Relaxed structures from a DFT study of an O vacancy near the interface of HfO2/SiO2 on Si(001)

They can include metastable forms and reference structures, such as a clean host or a free molecule. Learned potentials proposed many of the starting structures, and made any amorphous part.

A periodic cell (H4Hf33O129Si122, charge -1, net moment 1 μB), relaxed in r2SCAN:
288
Lattice="10.8885 0 0 0 10.8885 0 1.0762 -0.3654 37.9438" pbc="T T T"
O 2.863 2.725 0.113
O 8.329 8.104 0.168
Si 4.042 3.849 0.292
Si 9.47 9.262 0.27
Si 1.604 1.73 0.423
Si 2.015 7.048 0.386
Si 4.113 9.382 0.431
Si 7.211 6.969 0.502
Si 7.519 1.795 0.584
Si 9.188 3.571 0.618
Si 0.251 8.144 1.549
Si 2.834 0.049 1.621
Si 8.493 0.013 1.72
Si 5.68 2.778 1.659
Si 3.038 5.459 1.724
Si 8.314 5.382 1.802
Si 5.645 8.19 1.751
Si 0.114 2.759 1.858
Si 4.277 1.377 2.987
Si 9.791 6.792 3.007
Si 1.536 9.53 3.008
Si 1.57 4.154 3.08
Si 4.351 6.801 3.138
Si 7.045 9.568 3.059
Si 9.794 1.289 3.202
Si 6.931 4.103 3.168
Si 5.638 0.025 4.389
Si 2.936 2.737 4.383
Si 8.356 2.703 4.435
Si 0.222 5.488 4.446
Si 2.919 8.188 4.386
Si 8.414 8.163 4.377
Si 5.651 5.467 4.541
Si 0.266 10.833 4.5
Si 1.616 1.37 5.798
Si 6.992 1.363 5.787
Si 4.258 4.078 5.811
Si 9.738 4.086 5.778
Si 1.578 6.845 5.788
Si 7.066 6.835 5.814
Si 4.291 9.54 5.769
Si 9.745 9.494 5.805
Si 8.37 -0.004 7.112
Si 0.22 2.727 7.131
Si 5.646 2.727 7.137
Si 2.918 5.471 7.135
Si 5.668 8.19 7.138
Si 2.96 0.015 7.161
Si 8.401 5.446 7.162
Si 0.215 8.155 7.165
Si 4.323 1.378 8.526
Si 9.722 1.362 8.479
Si 1.568 4.115 8.493
Si 7.006 4.08 8.5
Si 4.3 6.81 8.497
Si 9.75 6.805 8.539
Si 1.579 9.525 8.504
Si 7.035 9.545 8.505
Si 11.062 -0.023 9.824
Si 8.353 2.708 9.849
Si 2.962 2.784 9.829
Si 5.701 0.022 9.865
Si 5.656 5.445 9.858
Si 11.104 5.442 9.881
Si 2.959 8.18 9.856
Si 8.374 8.175 9.873
Si 1.57 1.378 11.068
Si 9.688 4.086 11.196
Si 1.59 6.821 11.218
Si 6.998 6.814 11.224
Si 4.363 9.534 11.201
Si 7.034 1.357 11.287
Si 4.325 4.102 11.27
Si 9.71 9.536 11.266
Si 2.975 0.087 12.395
Si 11.066 2.652 12.417
Si 2.973 5.513 12.597
Si 8.351 5.464 12.574
Si 5.688 8.18 12.627
Si 11.113 8.174 12.578
Si 8.335 -0.042 12.693
Si 5.684 2.728 12.653
Si 1.53 4.038 13.697
Si 1.675 9.609 13.744
Si 4.28 1.316 13.931
Si 9.795 1.324 13.92
Si 9.738 6.82 13.945
Si 7.025 4.119 14.028
Si 4.257 6.92 14.044
Si 7.007 9.478 14.159
Si 2.619 2.52 15.058
Si 10.949 5.18 15.066
Si 0.564 0.186 15.159
Si 8.748 2.97 15.182
Si 3.28 8.772 15.219
Si 5.092 10.398 15.234
Si 5.858 5.766 15.299
Si 8.242 7.848 15.477
O 1.571 1.392 15.626
O 9.863 4.081 15.697
O 7.062 6.762 15.786
H 0.862 5.793 16.151
O 3.036 3.351 16.403
O 8.213 2.191 16.527
H 5.368 -0.059 16.637
O 11.196 10.252 16.569
O 5.115 5.4 16.713
O 2.484 8.646 16.694
O 8.891 8.106 16.984
Si 1.277 9.359 17.532
O 6.481 3.541 17.891
Si 7.873 2.722 18.009
Si 2.593 3.389 17.952
O 10.037 5.923 17.975
O 1.07 3.98 18.128
Si 5.318 4.642 18.108
Si 9.775 7.511 18.218
O 11.213 8.259 18.247
O 9.22 3.489 18.547
O 2.697 1.899 18.557
O 3.834 4.21 18.639
Si 10.498 4.521 18.653
O 1.959 10.26 18.703
O 7.46 1.515 18.983
O 5.959 5.562 19.286
Si 2.083 0.767 19.509
O 9.018 7.701 19.672
O 0.592 1.311 19.894
O 6.687 10.072 19.978
Si 7.563 0.535 20.244
O 10.7 4.821 20.23
O 9.161 0.249 20.41
Si 6.356 5.204 20.809
O 2.945 0.594 20.867
Si 10.402 1.042 21.035
O 7.824 4.618 21.152
Si 9.168 7.731 21.32
Hf 6.006 8.807 21.304
O 5.279 4.139 21.431
O 6.287 6.662 21.52
O 7.126 1.196 21.65
O 3.272 5.776 21.668
Hf 9.717 4.472 21.834
O 10.245 8.804 21.772
O 10.044 2.437 21.883
O 4.154 8.261 21.942
O 1.564 7.718 22.146
O 7.803 8.509 22.092
O 2.835 3.162 22.17
Si 3.888 4.372 22.192
O 11.019 0.257 22.315
Si 3.02 7.197 22.385
O 5.385 10.301 22.571
Hf 3.148 1.027 22.778
O 11.293 4.868 23.128
Hf 0.673 9.224 23.142
Hf 7.564 6.639 23.303
O 2.582 9.973 23.297
Hf 6.579 0.856 23.523
O 4.9 1.963 23.57
O 1.576 1.818 23.712
O 6.465 4.995 23.827
Hf 10.435 1.535 23.947
O 3.839 4.603 23.852
O 8.867 4.922 23.876
O 8.419 2.014 23.998
O 3.336 7.204 24.062
O 5.875 7.609 24.07
Hf 4.439 9.198 24.113
Hf 1.838 3.836 24.157
Hf 10.431 6.039 24.749
O 11.462 7.826 24.681
O 10.638 10.611 24.739
O 8.728 7.441 24.763
O 6.224 10.159 24.886
Hf 7.503 3.616 25.012
Hf 5.042 5.923 24.991
O 3.718 0.348 25.062
O 10.987 3.089 25.237
O 6.586 1.69 25.528
O 1.382 5.478 25.474
Hf 4.538 2.204 25.706
O 2.709 3.016 25.878
O 5.59 4.011 25.944
Hf 2.165 7.321 26.018
O 3.715 8.783 26.028
O 6.704 6.272 26.331
O 3.763 6.026 26.516
O 8.606 9.774 26.514
O 9.77 5.991 26.611
Hf 6.821 -0.239 26.75
O 1.458 0.787 26.848
Hf 8.297 7.587 26.77
Hf 10.524 10.429 26.795
O 8.002 3.765 26.903
O 1.283 9.13 26.872
Hf 3.023 10.482 26.905
O 9.928 1.464 27.029
Hf 0.938 2.727 27.147
O 4.697 0.905 27.346
O 6.497 8.826 27.554
Hf 6.512 4.92 27.9
O 9.976 7.946 28.01
O 1.952 6.912 28.076
O 7.269 1.143 28.181
O 10.392 3.923 28.198
O 2.246 3.79 28.31
Hf 8.881 2.501 28.381
O 4.905 3.685 28.472
Hf 3.384 5.473 28.501
O 8.02 6.184 28.555
Hf 9.95 5.861 28.759
O 5.226 6.398 28.852
O 2.772 9.732 28.871
O 10.615 10.339 28.874
Hf 0.833 8.517 28.979
Hf 5.599 1.885 29.205
O 0.919 1.875 29.345
O 7.305 3.476 29.403
Hf 5.768 8.339 29.39
O 5.413 10.499 29.658
O 3.726 1.515 29.889
O 11.067 6.942 30.11
Hf 2.352 2.975 30.2
O 9.277 1.883 30.271
O 2.891 5.114 30.379
O 7.381 8.216 30.37
Hf 3.609 10.373 30.525
Hf 10.899 0.494 30.589
O 9.542 4.669 30.739
O 4.409 8.483 30.887
O 0.914 9.365 30.886
O 5.852 2.506 31.236
Hf 7.929 3.248 31.402
O 1.942 0.862 31.6
O 1.054 3.686 31.659
Si 7.713 8.406 31.942
Si 10.577 4.505 31.963
O 3.506 3.385 32.064
O 7.07 4.931 32.074
O 9.174 7.841 32.193
Hf 11.167 7.873 32.151
O 9.881 0.1 32.278
O 2.397 7.214 32.255
O 7.467 9.953 32.318
Si 4.832 2.6 32.515
Hf 2.516 5.185 32.471
O 7.807 1.707 32.622
O 11.238 5.818 32.62
O 3.2 9.839 32.694
O 6.502 7.591 32.755
Si 8.409 0.25 32.931
O 4.256 1.112 32.865
O 4.724 5.947 32.941
Si 2.74 0.478 32.993
Hf 4.053 7.956 32.965
O 9.753 3.598 33.064
Si 6.375 5.938 33.098
O 5.439 3.311 33.848
O 11.184 8.726 33.932
O 1.918 0.781 34.311
O 2.442 5.206 34.425
O 7.184 5.836 34.508
O 8.262 0.072 34.551
Si 9.978 3.441 34.734
O 3.41 7.621 34.812
O 11.505 2.883 35.06
O 8.778 2.513 35.246
O 9.25 7.468 35.231
O 3.482 2.538 35.312
O 9.634 4.918 35.276
Si 1.952 1.955 35.449
Si 5.11 2.795 35.385
Si 10.745 8.142 35.371
O 6.194 1.564 35.515
Si 8.479 6.062 35.484
Si 2.439 6.458 35.453
Si 7.808 1.243 35.574
O 11.815 6.978 35.71
O 5.44 3.804 36.619
O 10.808 9.221 36.607
O 1.865 1.264 36.907
O 2.864 5.897 36.912
O 7.86 5.994 36.977
O 8.159 0.788 37.067
H 10.735 3.62 37.221
H 5.838 9.59 37.162
O 4.11 7.882 37.877

A periodic cell (H4Hf33O129Si122, charge -1, net moment 1 μB), relaxed in r2SCAN:
288
Lattice="10.8885 0 0 0 10.8885 0 1.0762 -0.3654 37.9438" pbc="T T T"
O 2.869 2.734 0.108
O 8.338 8.106 0.167
Si 4.045 3.861 0.283
Si 9.475 9.269 0.264
Si 1.612 1.737 0.421
Si 2.023 7.058 0.378
Si 4.124 9.388 0.421
Si 7.219 6.973 0.504
Si 7.527 1.803 0.571
Si 9.2 3.581 0.607
Si 0.265 8.16 1.543
Si 2.851 0.059 1.613
Si 5.694 2.795 1.649
Si 8.507 0.027 1.712
Si 3.051 5.473 1.719
Si 5.659 8.204 1.747
Si 8.333 5.392 1.8
Si 0.127 2.775 1.854
Si 4.296 1.392 2.978
Si 9.81 6.806 3.002
Si 1.554 9.544 3.003
Si 1.587 4.169 3.076
Si 4.367 6.815 3.133
Si 7.062 9.583 3.054
Si 9.81 1.303 3.196
Si 6.948 4.116 3.163
Si 5.661 0.046 4.383
Si 8.377 2.72 4.431
Si 2.959 2.756 4.377
Si 0.246 5.508 4.442
Si 2.942 8.207 4.382
Si 8.438 8.182 4.372
Si 0.29 -0.035 4.494
Si 5.675 5.487 4.536
Si 1.641 1.39 5.793
Si 7.016 1.383 5.784
Si 4.284 4.099 5.806
Si 9.763 4.106 5.773
Si 1.604 6.865 5.784
Si 7.092 6.855 5.809
Si 9.772 9.514 5.8
Si 4.317 9.561 5.763
Si 8.402 0.021 7.108
Si 0.251 2.751 7.126
Si 5.677 2.753 7.134
Si 2.949 5.496 7.131
Si 5.699 8.216 7.132
Si 2.992 0.04 7.156
Si 8.432 5.47 7.158
Si 0.248 8.181 7.162
Si 4.354 1.407 8.523
Si 9.756 1.386 8.475
Si 1.599 4.141 8.489
Si 7.041 4.105 8.498
Si 4.334 6.838 8.491
Si 9.786 6.83 8.534
Si 1.615 9.551 8.5
Si 7.07 9.572 8.502
Si 11.103 0.008 9.819
Si 8.395 2.737 9.848
Si 2.996 2.816 9.826
Si 5.742 0.058 9.859
Si 5.695 5.478 9.851
Si 11.14 5.47 9.88
Si 3 8.21 9.855
Si 8.417 8.206 9.866
Si 1.604 1.413 11.068
Si 9.73 4.113 11.201
Si 1.631 6.849 11.215
Si 7.045 6.843 11.215
Si 4.409 9.571 11.194
Si 7.076 1.39 11.286
Si 4.364 4.138 11.263
Si 9.759 9.565 11.26
Si 3.021 0.129 12.385
Si 11.11 2.686 12.432
Si 5.731 2.775 12.646
Si 3.018 5.549 12.596
Si 8.391 5.495 12.575
Si 5.748 8.222 12.609
Si 11.161 8.204 12.576
Si 8.391 -0.008 12.686
Si 1.586 4.07 13.71
Si 1.728 9.646 13.733
Si 4.332 1.363 13.917
Si 9.83 1.359 13.937
Si 9.789 6.842 13.944
Si 7.063 4.161 14.037
Si 4.318 6.971 14.018
Si 7.081 9.507 14.148
Si 0.617 0.219 15.15
Si 2.676 2.552 15.072
Si 10.992 5.2 15.072
Si 8.771 3.002 15.206
Si 3.38 8.844 15.178
Si 5.18 10.456 15.2
Si 5.898 5.825 15.297
Si 8.307 7.87 15.484
O 1.624 1.421 15.62
O 9.902 4.105 15.701
O 7.112 6.803 15.81
H 0.904 5.817 16.156
O 3.091 3.35 16.436
H 5.434 -0.014 16.611
O 8.213 2.256 16.562
O 11.274 10.279 16.562
O 5.093 5.486 16.686
O 2.655 8.78 16.688
O 8.992 8.116 16.991
Si 1.401 9.416 17.503
O 6.59 3.777 17.889
Si 7.891 2.832 18.036
Si 2.652 3.416 17.985
O 10.104 5.915 17.976
Si 5.345 4.783 18.105
O 0.521 8.206 18.122
O 1.135 4.014 18.166
Si 9.954 7.514 18.154
O 2.718 1.94 18.627
O 9.293 3.489 18.575
O 3.898 4.248 18.649
Si 10.56 4.53 18.7
O 1.971 10.304 18.739
O 7.339 1.689 19.023
O 5.907 5.778 19.26
Si 2.076 0.808 19.564
O 9.394 7.773 19.7
O 0.574 1.326 19.941
O 6.609 10.181 19.91
Si 7.471 0.642 20.23
O 9.078 0.346 20.293
O 10.725 4.848 20.273
Si 6.387 5.461 20.771
O 2.914 0.629 20.927
Si 10.299 1.099 21.006
O 7.811 4.751 21.023
Si 9.75 8.06 21.261
Hf 5.888 9.064 21.34
O 6.423 6.979 21.407
O 5.273 4.485 21.466
O 3.073 5.894 21.625
O 7.035 1.19 21.678
Hf 9.646 4.547 21.85
O 9.971 2.474 21.873
O 4.056 8.35 21.941
O 1.404 7.924 21.983
O 2.933 3.23 22.163
Si 3.839 4.559 22.162
O 9.294 6.745 22.182
O 10.739 0.18 22.278
Si 2.852 7.333 22.323
O 7.403 9.064 22.538
O 5.011 10.562 22.613
Hf 3.225 1.133 22.812
O 11.305 4.91 23.105
Hf 11.46 9.345 23.185
Hf 7.432 7.128 23.312
O 2.393 10.066 23.37
Hf 6.504 0.843 23.586
O 1.492 1.87 23.553
O 4.941 2.103 23.708
O 3.779 4.793 23.806
O 6.59 5.308 23.816
Hf 10.36 1.607 23.924
O 8.328 1.965 23.997
O 8.97 4.644 23.966
O 3.099 7.345 23.998
Hf 1.825 3.862 24.125
Hf 4.267 9.292 24.142
O 5.664 7.717 24.159
O 11.335 7.853 24.605
O 10.592 -0.211 24.738
Hf 10.319 6.01 24.735
Hf 7.46 3.655 24.914
O 8.649 7.431 24.857
O 6.098 10.151 24.898
Hf 5.008 5.973 24.992
O 3.65 0.424 25.109
O 11.002 3.075 25.229
O 1.285 5.499 25.47
O 6.558 1.643 25.631
O 2.701 3.036 25.836
O 5.572 4.086 25.786
Hf 4.57 2.252 25.948
Hf 2.028 7.352 25.947
O 3.585 8.795 26.031
O 6.605 6.303 26.405
O 3.66 6.072 26.486
O 8.55 9.741 26.523
O 9.746 6.02 26.643
O 7.947 3.748 26.84
Hf 10.432 10.47 26.791
Hf 6.731 10.623 26.758
O 1.408 0.809 26.879
Hf 8.22 7.57 26.856
O 1.144 9.13 26.863
Hf 2.95 10.479 26.92
O 9.888 1.506 27.003
Hf 0.913 2.747 27.122
O 4.726 0.658 27.4
O 6.438 8.785 27.605
Hf 6.441 4.832 27.826
O 5.001 3.238 28.037
O 1.811 6.937 28.052
O 9.841 7.928 28.136
O 7.305 1.038 28.227
O 10.364 3.923 28.198
O 2.281 3.778 28.288
Hf 8.825 2.51 28.354
Hf 3.202 5.569 28.46
O 7.942 6.092 28.567
Hf 9.886 5.845 28.794
O 5.12 6.255 28.847
O 2.685 9.703 28.872
O 10.537 10.367 28.872
Hf 11.609 8.533 28.991
Hf 5.619 1.71 29.234
O 0.891 1.888 29.354
O 7.226 3.441 29.389
Hf 5.7 8.227 29.401
O 5.382 10.423 29.74
O 3.694 1.47 29.876
O 11.046 6.919 30.135
Hf 2.34 2.954 30.196
O 9.24 1.908 30.258
O 2.88 5.083 30.363
O 7.305 8.132 30.394
Hf 3.542 10.327 30.522
Hf 10.848 0.517 30.587
O 9.493 4.663 30.746
O 4.312 8.403 30.858
O 11.722 9.368 30.892
O 5.793 2.51 31.224
Hf 7.874 3.247 31.383
O 1.913 0.846 31.604
O 1.019 3.682 31.637
Si 10.538 4.486 31.962
Si 7.665 8.386 31.951
O 3.456 3.361 32.08
O 7.038 4.934 32.078
O 9.13 7.828 32.201
Hf 11.124 7.853 32.153
O 9.839 0.127 32.28
O 2.349 7.193 32.265
O 7.438 9.944 32.288
Si 4.794 2.588 32.52
Hf 2.469 5.168 32.465
O 7.744 1.701 32.6
O 11.195 5.795 32.632
O 3.178 9.823 32.682
O 6.455 7.591 32.789
Si 8.36 0.251 32.918
O 4.232 1.1 32.882
O 4.691 5.931 32.946
Si 2.717 0.465 32.994
Hf 4.016 7.932 32.964
O 9.727 3.57 33.061
Si 6.341 5.929 33.113
O 5.414 3.305 33.844
O 11.157 8.716 33.93
O 1.904 0.762 34.319
O 2.413 5.194 34.421
O 8.205 0.066 34.536
O 7.158 5.824 34.518
Si 9.955 3.425 34.729
O 3.378 7.612 34.81
O 11.482 2.865 35.058
O 8.754 2.498 35.241
O 9.229 7.458 35.234
O 3.459 2.539 35.312
O 9.61 4.903 35.269
Si 5.087 2.798 35.384
Si 10.724 8.134 35.37
O 6.167 1.565 35.527
Si 1.935 1.944 35.45
Si 8.461 6.051 35.486
Si 2.411 6.445 35.451
Si 7.779 1.236 35.573
O 11.788 6.965 35.713
O 5.426 3.817 36.607
O 10.8 9.221 36.598
O 1.86 1.261 36.913
O 2.853 5.899 36.91
O 7.856 5.989 36.986
O 8.148 0.782 37.064
H 10.751 3.638 37.215
H 5.849 9.594 37.151
O 4.124 7.885 37.864

A periodic cell (H4Hf33O129Si122), relaxed in r2SCAN:
288
Lattice="10.8885 0 0 0 10.8885 0 1.0762 -0.3654 37.9438" pbc="T T T"
O 2.87 2.737 0.126
O 8.336 8.115 0.184
Si 9.477 9.274 0.245
Si 4.047 3.866 0.266
Si 1.608 1.74 0.406
Si 2.022 7.058 0.355
Si 4.125 9.393 0.398
Si 7.528 1.806 0.545
Si 7.218 6.974 0.486
Si 9.205 3.589 0.584
Si 0.267 8.163 1.526
Si 2.852 0.062 1.597
Si 5.698 2.797 1.633
Si 8.509 0.033 1.697
Si 3.052 5.477 1.704
Si 5.657 8.209 1.73
Si 0.124 2.781 1.841
Si 8.336 5.394 1.784
Si 4.299 1.393 2.96
Si 9.813 6.809 2.984
Si 1.558 9.545 2.986
Si 7.062 9.588 3.034
Si 6.954 4.115 3.146
Si 1.588 4.173 3.059
Si 4.369 6.818 3.115
Si 9.809 1.309 3.18
Si 5.663 0.048 4.373
Si 8.38 2.723 4.431
Si 2.962 2.757 4.365
Si 0.248 5.51 4.431
Si 2.945 8.207 4.377
Si 8.437 8.185 4.359
Si 0.29 -0.032 4.482
Si 5.678 5.486 4.522
Si 1.641 1.392 5.781
Si 7.015 1.382 5.777
Si 4.286 4.102 5.794
Si 9.768 4.11 5.767
Si 1.604 6.865 5.777
Si 7.093 6.856 5.797
Si 9.771 9.518 5.788
Si 4.321 9.563 5.755
Si 8.403 0.021 7.111
Si 0.254 2.752 7.128
Si 5.676 2.756 7.134
Si 2.951 5.497 7.132
Si 5.702 8.217 7.133
Si 2.992 0.042 7.154
Si 8.433 5.473 7.158
Si 0.247 8.184 7.159
Si 4.355 1.407 8.522
Si 9.759 1.385 8.478
Si 1.603 4.141 8.492
Si 7.043 4.107 8.498
Si 4.338 6.836 8.492
Si 9.788 6.832 8.535
Si 1.615 9.553 8.498
Si 7.071 9.572 8.505
Si 11.106 0.007 9.832
Si 3 2.815 9.84
Si 5.743 0.06 9.868
Si 8.396 2.737 9.859
Si 5.698 5.477 9.864
Si 11.143 5.471 9.889
Si 2.999 8.21 9.863
Si 8.419 8.205 9.88
Si 1.607 1.413 11.081
Si 9.732 4.114 11.211
Si 1.632 6.849 11.225
Si 7.046 6.843 11.229
Si 4.407 9.574 11.201
Si 7.076 1.39 11.297
Si 4.367 4.139 11.276
Si 9.761 9.563 11.274
Si 3.022 0.128 12.408
Si 11.111 2.687 12.453
Si 3.018 5.549 12.613
Si 8.392 5.494 12.6
Si 5.748 8.225 12.629
Si 11.163 8.201 12.596
Si 8.391 -0.008 12.703
Si 5.733 2.773 12.668
Si 1.588 4.071 13.727
Si 1.729 9.642 13.751
Si 4.337 1.359 13.94
Si 9.831 1.356 13.954
Si 9.793 6.841 13.965
Si 4.32 6.968 14.035
Si 7.064 4.158 14.061
Si 7.081 9.509 14.169
Si 2.679 2.553 15.095
Si 10.998 5.2 15.099
Si 0.616 0.213 15.172
Si 8.772 2.994 15.232
Si 3.379 8.84 15.204
Si 5.183 10.455 15.23
Si 5.896 5.823 15.322
Si 8.31 7.871 15.509
O 1.624 1.418 15.624
O 9.905 4.1 15.704
O 7.113 6.803 15.813
H 0.914 5.817 16.177
O 3.086 3.358 16.447
H 5.436 -0.013 16.639
O 8.219 2.24 16.576
O 11.275 10.271 16.574
O 5.081 5.496 16.7
O 2.65 8.774 16.701
O 8.994 8.118 17.004
Si 1.398 9.411 17.528
O 6.591 3.779 17.853
Si 2.648 3.416 18.003
O 10.1 5.913 17.975
Si 7.886 2.831 18.05
Si 5.347 4.778 18.117
O 0.519 8.199 18.132
O 1.132 4.017 18.168
Si 9.95 7.509 18.177
O 2.714 1.934 18.622
O 9.291 3.49 18.573
O 3.901 4.242 18.658
Si 10.557 4.531 18.714
O 1.976 10.304 18.748
O 7.318 1.703 19.037
O 5.92 5.767 19.262
Si 2.079 0.809 19.578
O 9.383 7.774 19.709
O 0.575 1.326 19.942
O 6.61 10.181 19.907
Si 7.468 0.641 20.235
O 9.078 0.356 20.276
O 10.725 4.852 20.279
Si 6.39 5.454 20.782
O 2.922 0.63 20.931
Si 10.297 1.099 21.006
O 7.812 4.742 21.023
Si 9.737 8.064 21.275
Hf 5.892 9.063 21.344
O 6.421 6.973 21.409
O 5.27 4.477 21.463
O 3.076 5.893 21.622
O 7.042 1.186 21.684
O 9.971 2.475 21.872
Hf 9.645 4.544 21.862
O 4.058 8.35 21.936
O 1.406 7.926 21.979
O 2.93 3.229 22.162
Si 3.837 4.557 22.163
O 9.291 6.741 22.183
O 10.733 0.177 22.275
Si 2.853 7.333 22.32
O 7.42 9.053 22.526
O 5.018 10.559 22.613
Hf 3.226 1.134 22.823
O 11.305 4.911 23.105
Hf 11.462 9.344 23.185
Hf 7.434 7.122 23.316
O 2.395 10.066 23.368
Hf 6.503 0.845 23.591
O 1.489 1.869 23.553
O 4.941 2.106 23.707
O 3.777 4.792 23.806
O 6.585 5.304 23.811
Hf 10.358 1.605 23.926
O 8.328 1.969 23.997
O 8.966 4.649 23.964
O 3.101 7.344 23.995
Hf 1.824 3.862 24.125
Hf 4.268 9.29 24.14
O 5.666 7.718 24.154
O 11.337 7.852 24.602
O 10.593 -0.213 24.735
Hf 10.321 6.011 24.737
Hf 7.457 3.656 24.914
O 8.651 7.432 24.858
O 6.1 10.15 24.897
Hf 5.006 5.974 24.989
O 3.65 0.426 25.103
O 10.999 3.077 25.227
O 1.286 5.498 25.47
O 6.556 1.645 25.631
O 2.698 3.036 25.835
O 5.57 4.088 25.786
Hf 4.568 2.255 25.949
Hf 2.029 7.352 25.944
O 3.586 8.795 26.028
O 6.604 6.303 26.401
O 3.66 6.072 26.485
O 8.549 9.74 26.521
O 9.744 6.018 26.643
O 7.946 3.748 26.84
Hf 10.43 10.469 26.787
Hf 6.73 10.62 26.757
O 1.406 0.81 26.877
Hf 8.218 7.57 26.854
O 1.143 9.13 26.86
Hf 2.948 10.479 26.914
O 9.886 1.505 26.997
Hf 0.91 2.747 27.117
O 4.723 0.658 27.398
O 6.437 8.782 27.602
Hf 6.438 4.833 27.823
O 4.997 3.237 28.034
O 1.808 6.935 28.05
O 9.84 7.926 28.133
O 7.303 1.035 28.226
O 10.362 3.92 28.198
Hf 8.822 2.509 28.348
O 2.279 3.776 28.287
Hf 3.2 5.567 28.455
O 7.94 6.091 28.565
Hf 9.884 5.844 28.788
O 5.118 6.254 28.845
O 2.684 9.699 28.865
O 10.535 10.366 28.869
Hf 11.609 8.533 28.984
Hf 5.616 1.707 29.227
O 0.889 1.886 29.352
O 7.222 3.438 29.385
Hf 5.699 8.225 29.396
O 5.377 10.417 29.734
O 3.692 1.466 29.877
O 11.042 6.921 30.135
Hf 2.338 2.951 30.19
O 9.236 1.907 30.256
O 2.878 5.083 30.361
O 7.305 8.13 30.389
Hf 3.537 10.323 30.514
Hf 10.845 0.517 30.581
O 9.488 4.662 30.744
O 4.31 8.4 30.857
O 11.726 9.369 30.886
O 5.793 2.505 31.221
Hf 7.871 3.245 31.373
O 1.911 0.847 31.604
O 1.017 3.683 31.632
Si 7.663 8.388 31.945
Si 10.536 4.487 31.956
O 3.454 3.36 32.078
O 7.037 4.932 32.075
Hf 11.121 7.851 32.137
O 9.127 7.833 32.205
O 9.837 0.124 32.277
O 2.346 7.193 32.262
O 7.431 9.946 32.282
Si 4.792 2.587 32.512
Hf 2.465 5.167 32.452
O 7.745 1.705 32.605
O 11.191 5.795 32.63
O 3.179 9.824 32.681
O 6.453 7.592 32.784
Si 8.358 0.25 32.907
O 4.231 1.103 32.892
O 4.689 5.93 32.944
Si 2.717 0.464 32.988
Hf 4.015 7.932 32.952
O 9.73 3.569 33.059
Si 6.338 5.93 33.103
O 5.413 3.306 33.838
O 11.166 8.711 33.925
O 1.905 0.762 34.318
O 2.405 5.19 34.416
O 8.205 0.062 34.53
O 7.157 5.825 34.512
Si 9.955 3.425 34.718
O 3.377 7.613 34.808
O 11.481 2.867 35.062
O 8.759 2.499 35.247
O 9.232 7.458 35.239
O 3.46 2.541 35.323
O 9.611 4.901 35.271
Si 1.933 1.947 35.438
Si 5.087 2.798 35.37
Si 2.411 6.444 35.435
Si 10.729 8.131 35.356
O 6.168 1.569 35.531
Si 8.462 6.05 35.47
Si 7.779 1.236 35.556
O 11.792 6.969 35.729
O 5.424 3.818 36.6
O 10.796 9.225 36.589
O 1.856 1.267 36.909
O 2.858 5.893 36.9
O 7.857 5.99 36.978
O 8.146 0.777 37.053
H 5.851 9.6 37.132
H 10.771 3.654 37.202
O 4.123 7.89 37.86
